Relaxed structures from a DFT study of rock-salt MgO; (001) film at +2% biaxial strain

They can include metastable forms, forms that only their symmetry keeps from distorting, and reference structures, such as a clean host or a free molecule. Many lattices were held, and may come from another functional. Learned potentials proposed many of the starting structures, and made any amorphous part.

A crystal, started in the rock salt structure (MgO), relaxed in PBEsol while clamped as a (001) film:
{"group": "I4/mmm", "cell": {"a": 3.037, "c": 4.162}, "sites": [["Mg", "2b", 0, 0, 0.5], ["O", "2a", 0, 0, 0]]}

A crystal, started in the rock salt structure (MgO), relaxed in r2SCAN+rVV10 while clamped as a (001) film:
{"group": "I4/mmm", "cell": {"a": 3.02, "c": 4.141}, "sites": [["Mg", "2b", 0, 0, 0.5], ["O", "2a", 0, 0, 0]]}

A crystal, started in the rock salt structure (MgO), relaxed in LDA while clamped as a (001) film:
{"group": "I4/mmm", "cell": {"a": 3.002, "c": 4.116}, "sites": [["Mg", "2b", 0, 0, 0.5], ["O", "2a", 0, 0, 0]]}
